Relaxed surfaces of MgZn2O3 (Cc)

Miller indices refer to the conventional cell with roughly a = 9.8 Å, b = 5.6 Å, c = 6.1 Å, beta = 122.1°. A slab's termination, or an adsorbate's site, needn't be the most stable one. Unless it was free, the lattice is the bulk crystal's, which may come from another functional.

A (010) slab (6 Mg, 18 O and 12 Zn atoms), relaxed in RPBE:
36
Lattice="6.2829 0 0 0.9835 8.4313 0 0 0 21.0577" pbc="T T F"
O 5.902 1.699 7.226
O 4.177 4.556 7.181
O 2.469 7.418 7.225
Mg 4.082 8.386 7.43
Zn 1.182 2.71 7.523
Zn 5.746 5.53 7.545
Zn 2.758 5.663 7.949
Zn 4.515 2.827 8.022
O 2.787 1.757 8.125
O 5.598 7.381 8.131
Mg 1.029 8.405 8.067
O 1.05 4.557 8.162
O 0.557 0.348 10.036
O 5.11 3.184 10.038
O 3.3 5.958 10.038
Zn 2.268 1.431 10.144
Mg 0.539 4.225 10.131
Zn 5.012 7.022 10.128
Zn 5.409 1.431 10.914
Mg 3.68 4.225 10.926
Zn 1.871 7.022 10.929
O 3.699 0.348 11.022
O 1.968 3.184 11.02
O 6.441 5.958 11.02
O 5.928 1.757 12.932
O 4.191 4.557 12.895
O 2.457 7.381 12.926
Zn 1.374 2.827 13.036
Mg 4.17 8.405 12.99
Zn 5.899 5.663 13.108
Zn 4.324 2.71 13.535
Zn 2.604 5.53 13.513
Mg 7.223 8.386 13.628
O 2.761 1.699 13.832
O 5.61 7.418 13.833
O 1.036 4.556 13.877

A (010) slab with H added as an adsorbate (1 H, 6 Mg, 18 O and 12 Zn atoms), relaxed in RPBE with the first 18 atoms held:
37
Lattice="6.2829 0 0 0.9835 8.4313 0 0 0 21.0577" pbc="T T F"
O 4.177 4.556 5.931
O 5.902 1.699 5.976
O 2.469 7.418 5.975
Mg 4.082 8.386 6.18
Zn 1.182 2.71 6.273
Zn 5.746 5.53 6.295
Zn 2.758 5.663 6.699
Zn 4.515 2.827 6.772
Mg 1.029 8.405 6.817
O 2.787 1.757 6.875
O 1.05 4.557 6.912
O 5.598 7.381 6.881
O 0.557 0.348 8.786
O 5.11 3.184 8.788
O 3.3 5.958 8.788
Zn 2.268 1.431 8.894
Mg 0.539 4.225 8.881
Zn 5.012 7.022 8.878
Zn 5.428 1.446 9.675
Mg 3.668 4.219 9.682
Zn 1.907 7.04 9.694
O 3.719 0.343 9.805
O 1.953 3.182 9.813
O 6.45 5.968 9.818
Mg 3.183 0.021 11.703
O 5.882 1.765 11.723
O 4.184 4.564 11.672
Zn 5.95 5.499 11.725
O 2.498 7.378 11.718
Zn 1.351 2.849 11.809
Zn 4.279 2.72 12.383
Zn 2.622 5.533 12.392
Mg 0.131 0.064 12.471
O 2.703 1.663 12.649
O 1.026 4.568 12.737
O 5.683 7.46 12.732
H 5.431 7.209 13.639

A (010) slab with H added as an adsorbate (1 H, 6 Mg, 18 O and 12 Zn atoms, net moment 0.7 μB), relaxed in RPBE with the first 18 atoms held:
37
Lattice="6.2829 0 0 0.9835 8.4313 0 0 0 21.0577" pbc="T T F"
O 4.177 4.556 5.931
O 5.902 1.699 5.976
O 2.469 7.418 5.975
Mg 4.082 8.386 6.18
Zn 1.182 2.71 6.273
Zn 5.746 5.53 6.295
Zn 2.758 5.663 6.699
Zn 4.515 2.827 6.772
Mg 1.029 8.405 6.817
O 2.787 1.757 6.875
O 1.05 4.557 6.912
O 5.598 7.381 6.881
O 0.557 0.348 8.786
O 5.11 3.184 8.788
O 3.3 5.958 8.788
Zn 2.268 1.431 8.894
Mg 0.539 4.225 8.881
Zn 5.012 7.022 8.878
Zn 5.408 1.426 9.672
Mg 3.69 4.237 9.699
Zn 1.919 7.048 9.735
O 3.697 0.351 9.802
O 1.968 3.189 9.793
O 6.458 5.962 9.788
H 1.45 4.857 11.291
O 5.931 1.737 11.739
Zn 1.411 2.66 11.738
O 4.192 4.561 11.676
O 2.47 7.394 11.711
Mg 3.191 0.005 11.777
Zn 5.769 5.763 11.774
O 1.187 4.654 12.213
Zn 4.348 2.743 12.352
Mg 7.24 8.362 12.459
O 2.794 1.712 12.671
O 5.595 7.434 12.654
Zn 2.932 5.739 12.8

A (010) slab with H2O added as an adsorbate (2 H, 6 Mg, 19 O and 12 Zn atoms), relaxed in RPBE with the first 18 atoms held:
39
Lattice="6.2829 0 0 0.9835 8.4313 0 0 0 21.0577" pbc="T T F"
O 4.177 4.556 5.931
O 5.902 1.699 5.976
O 2.469 7.418 5.975
Mg 4.082 8.386 6.18
Zn 1.182 2.71 6.273
Zn 5.746 5.53 6.295
Zn 2.758 5.663 6.699
Zn 4.515 2.827 6.772
Mg 1.029 8.405 6.817
O 2.787 1.757 6.875
O 1.05 4.557 6.912
O 5.598 7.381 6.881
O 0.557 0.348 8.786
O 5.11 3.184 8.788
O 3.3 5.958 8.788
Zn 2.268 1.431 8.894
Mg 0.539 4.225 8.881
Zn 5.012 7.022 8.878
Zn 5.423 1.424 9.683
Mg 3.692 4.234 9.676
Zn 1.869 7.037 9.709
O 3.699 0.357 9.772
O 1.976 3.186 9.779
O 6.439 5.956 9.774
O 5.937 1.741 11.684
Zn 1.358 2.85 11.737
O 4.199 4.558 11.652
O 2.452 7.402 11.668
Mg 4.195 8.396 11.72
Zn 5.916 5.696 11.857
Zn 2.611 5.557 12.241
Zn 4.373 2.726 12.295
O 2.778 1.715 12.618
O 1.052 4.563 12.622
O 5.621 7.436 12.611
Mg 0.992 8.417 12.614
H 1.885 1.182 13.774
O 1.082 0.716 14.253
H 1.443 0.187 14.979

A (010) slab with H2O added as an adsorbate (2 H, 6 Mg, 19 O and 12 Zn atoms), relaxed in RPBE with the first 18 atoms held:
39
Lattice="6.2829 0 0 0.9835 8.4313 0 0 0 21.0577" pbc="T T F"
O 4.177 4.556 5.931
O 5.902 1.699 5.976
O 2.469 7.418 5.975
Mg 4.082 8.386 6.18
Zn 1.182 2.71 6.273
Zn 5.746 5.53 6.295
Zn 2.758 5.663 6.699
Zn 4.515 2.827 6.772
Mg 1.029 8.405 6.817
O 2.787 1.757 6.875
O 1.05 4.557 6.912
O 5.598 7.381 6.881
O 0.557 0.348 8.786
O 5.11 3.184 8.788
O 3.3 5.958 8.788
Zn 2.268 1.431 8.894
Mg 0.539 4.225 8.881
Zn 5.012 7.022 8.878
Zn 5.428 1.44 9.667
Mg 3.67 4.234 9.701
Zn 1.898 7.023 9.712
O 3.711 0.348 9.78
O 1.963 3.179 9.775
O 6.447 5.967 9.771
O 4.222 4.556 11.639
O 5.953 1.733 11.698
O 2.433 7.375 11.672
Mg 4.134 8.42 11.712
Zn 1.399 2.848 11.806
Zn 5.963 5.61 11.776
Zn 4.352 2.718 12.261
Mg 7.198 8.353 12.382
O 2.793 1.707 12.586
O 1.087 4.581 12.643
Zn 2.724 5.573 12.56
O 5.559 7.374 12.638
H 4.625 6.803 13.721
O 3.812 6.38 14.236
H 4.186 5.729 14.851
